Relaxed structures: I41/a BaMoO4(001) on P42/nmc HfO2(001)

2 cells of BaMoO4(001) on 5 of HfO2(001), with [1-10] along [120]; the film is strained by +0.9% and +0.9% in the plane and −1.7% along its normal. The learned potential PET-MAD placed the film on the substrate, for up to three pairs of terminations. DFT then relaxed up to 6 Å on each side of the interface, with the rest of the substrate held and the rest of the film rigid, and the same atoms of each slab alone.

The interface (12 Ba, 35 Hf, 12 Mo and 118 O atoms), relaxed in r2SCAN+rVV10:
177
Lattice="3.5642 7.1284 0 -7.1284 3.5642 0 0 0 50.4" pbc="T T F"
O -5.373 3.572 7.015
O -1.809 3.572 7.015
O 1.755 3.572 7.015
O -1.809 7.136 7.015
O 1.755 7.136 7.015
Hf -1.805 1.789 7.959
Hf -5.369 5.354 7.959
Hf -1.805 5.354 7.959
Hf 1.76 5.354 7.959
Hf -1.805 8.918 7.959
O -0.022 1.791 8.893
O -3.586 5.355 8.893
O -0.022 5.355 8.893
O -3.586 8.92 8.893
O -0.022 8.92 8.893
O -5.367 3.571 9.624
O -1.803 3.571 9.624
O 1.761 3.571 9.624
O -1.803 7.135 9.624
O 1.761 7.135 9.624
Hf -3.588 3.565 10.598
Hf -0.024 3.565 10.598
Hf -3.588 7.129 10.598
Hf -0.024 7.129 10.598
Hf 3.541 7.129 10.598
O -0.004 1.783 11.596
O -3.569 5.347 11.596
O -0.004 5.347 11.596
O -3.569 8.911 11.596
O -0.004 8.911 11.596
O -5.345 3.564 12.194
O -1.78 3.564 12.194
O -5.345 7.129 12.194
O -1.78 7.129 12.194
O 1.784 7.129 12.194
Hf -1.782 1.782 13.207
Hf -5.346 5.346 13.207
Hf -1.782 5.346 13.207
Hf 1.782 5.346 13.207
Hf -1.782 8.911 13.207
O -3.564 1.782 14.246
O 0 1.782 14.246
O -3.564 5.346 14.246
O 0 5.346 14.246
O -3.564 8.911 14.246
O -5.346 3.564 14.745
O -1.782 3.564 14.745
O 1.782 3.564 14.745
O -1.782 7.128 14.745
O 1.782 7.128 14.745
Hf 0 0 15.784
Hf -3.564 3.564 15.784
Hf 0 3.564 15.784
Hf -3.564 7.128 15.784
Hf 0 7.128 15.784
O -3.564 1.782 16.822
O 0 1.782 16.822
O -3.564 5.346 16.822
O 0 5.346 16.822
O -3.564 8.911 16.822
O -5.346 3.564 17.322
O -1.782 3.564 17.322
O 1.782 3.564 17.322
O -1.782 7.128 17.322
O 1.782 7.128 17.322
Hf -1.782 1.782 18.36
Hf -5.346 5.346 18.36
Hf -1.782 5.346 18.36
Hf 1.782 5.346 18.36
Hf -1.782 8.911 18.36
O -3.56 1.792 19.37
O 0.002 1.785 19.405
O -3.572 5.374 19.372
O -0.003 5.39 19.375
O -3.568 8.937 19.375
O -1.774 3.575 19.935
O -1.789 7.158 19.944
O 1.791 7.156 19.914
O -5.329 3.591 19.981
O 1.766 3.578 19.976
Hf -0.001 0.055 20.947
Hf 0.001 7.096 20.926
Hf -0.03 3.536 20.978
Hf -3.532 3.608 20.986
Hf -3.574 7.101 20.958
O 0.018 5.308 21.929
O -3.296 5.362 21.891
O -3.501 8.932 21.938
O -0.042 8.917 21.934
O 0.045 1.805 22.011
O 1.778 7.108 22.482
O -1.796 3.481 22.635
O -1.649 7.1 22.636
O -5.36 3.696 22.69
O -5.158 7.073 22.68
Hf -1.81 8.945 23.395
Hf -1.984 1.68 23.579
Hf -1.679 5.307 23.557
Hf 1.91 5.377 23.584
Hf -5.564 5.45 23.768
O 0.174 4.856 24.405
O -3.566 4.978 24.42
O -3.746 1.905 24.571
O -0.304 1.974 24.626
O -3.415 8.772 24.572
O 1.631 7.04 25.048
O -1.745 6.114 25.607
O -5.099 6.317 25.689
Mo -3.43 5.787 26.326
O -6.477 3.73 26.47
Mo 2.488 7.272 26.639
Ba -0.042 3.831 26.748
Ba -1.32 8.852 26.885
O -3.399 4.268 27.209
O -1.619 1.639 27.444
O 1.952 5.905 27.618
O -3.25 7.061 27.565
O -5.777 5.95 28.942
O -0.934 4.946 29.027
O -0.328 7.825 29.061
O -2.656 10.19 29.097
Ba -2.405 2.82 29.939
Ba -4.237 8.11 29.869
Mo -5.989 4.556 30.007
Mo -0.634 6.376 30.027
O -0.284 1.355 30.994
O -4.547 4.271 30.993
O 0.799 6.053 30.993
O -2.067 6.701 30.994
O -1.177 4.025 32.106
O -5.437 6.944 32.107
O -0.091 8.726 32.107
O -2.959 9.371 32.106
Mo 0.256 3.699 33.102
Ba -3.309 5.484 33.1
Ba 2.037 7.266 33.1
Mo -1.526 9.046 33.102
O -0.066 2.263 34.096
O -4.766 3.351 34.097
O 0.58 5.133 34.097
O -1.848 7.609 34.096
O -2.742 1.372 35.21
O -2.092 4.242 35.203
O -4.524 6.718 35.21
O -3.874 9.589 35.203
Mo -2.417 2.81 36.2
Ba -5.982 4.591 36.204
Ba -0.636 6.374 36.204
Mo -4.199 8.156 36.2
O -0.983 2.489 37.197
O -3.849 3.137 37.197
O 1.498 4.919 37.197
O -2.765 7.835 37.197
O -1.873 5.162 38.311
O -4.741 5.807 38.31
O 0.605 7.589 38.31
O -3.655 10.508 38.311
Ba 0.257 3.704 39.304
Mo -3.308 5.483 39.304
Mo 2.039 7.266 39.304
Ba -1.525 9.05 39.304
O -1.219 1.584 40.287
O -3.612 4.036 40.288
O 1.735 5.818 40.288
O -3.001 6.931 40.287
O -0.989 4.878 41.419
O -5.622 6.086 41.414
O -0.276 7.868 41.414
O -2.771 10.224 41.419
Mo -5.977 4.592 42.346
Mo -0.631 6.374 42.346
Ba -2.413 2.811 42.411
Ba -4.195 8.157 42.411
O -0.245 1.397 43.339
O -4.577 4.225 43.335
O 0.769 6.007 43.335
O -2.027 6.744 43.339

The strained slab of I41/a BaMoO4(001) alone (12 Ba, 12 Mo and 48 O atoms), relaxed in r2SCAN+rVV10:
72
Lattice="3.5642 7.1284 0 -7.1284 3.5642 0 0 0 30.72" pbc="T T F"
O -1.92 5.105 6.692
O -4.7 5.836 6.693
O 3.427 6.887 6.692
O 0.647 7.618 6.693
Ba 0.257 3.693 7.609
Ba -1.525 9.04 7.609
Mo -3.308 5.473 7.694
Mo 2.038 7.256 7.694
O -1.165 1.625 8.62
O -3.667 3.979 8.626
O 1.679 5.761 8.626
O -2.947 6.971 8.62
O -0.944 4.92 9.721
O -5.666 6.029 9.72
O -0.32 7.811 9.72
O -2.726 10.267 9.721
Ba -2.413 2.8 10.716
Mo -5.976 4.583 10.707
Mo -0.63 6.365 10.707
Ba -4.195 8.147 10.716
O -0.28 1.344 11.703
O -4.543 4.26 11.702
O 0.804 6.042 11.702
O -2.062 6.69 11.703
O -1.172 4.013 12.815
O -5.432 6.933 12.816
O -0.086 8.715 12.816
O -2.954 9.36 12.815
Mo 0.261 3.688 13.811
Ba -3.304 5.473 13.809
Ba 2.042 7.255 13.809
Mo -1.521 9.035 13.811
O -0.061 2.252 14.805
O -4.761 3.34 14.806
O 0.585 5.122 14.806
O -1.844 7.598 14.805
O -2.088 4.231 15.913
O -4.519 6.707 15.919
O 0.827 8.489 15.919
O -3.87 9.578 15.913
Mo -2.412 2.799 16.909
Ba -5.977 4.58 16.913
Ba -0.631 6.362 16.913
Mo -4.194 8.145 16.909
O -0.978 2.478 17.906
O -3.844 3.126 17.906
O 1.502 4.908 17.906
O -2.76 7.824 17.906
O -1.868 5.151 19.02
O -4.737 5.796 19.019
O 0.61 7.578 19.019
O -3.65 10.497 19.02
Ba 0.262 3.693 20.013
Mo -3.303 5.472 20.013
Mo 2.043 7.254 20.013
Ba -1.52 9.039 20.013
O -1.214 1.573 20.996
O -3.607 4.025 20.997
O 1.739 5.807 20.997
O -2.996 6.919 20.996
O -0.984 4.867 22.128
O -5.618 6.075 22.123
O -0.271 7.857 22.123
O -2.766 10.213 22.128
Ba -2.409 2.8 23.12
Mo -5.972 4.581 23.055
Mo -0.626 6.363 23.055
Ba -4.191 8.146 23.12
O -0.24 1.386 24.048
O -4.572 4.214 24.044
O 0.774 5.996 24.044
O -2.022 6.732 24.048
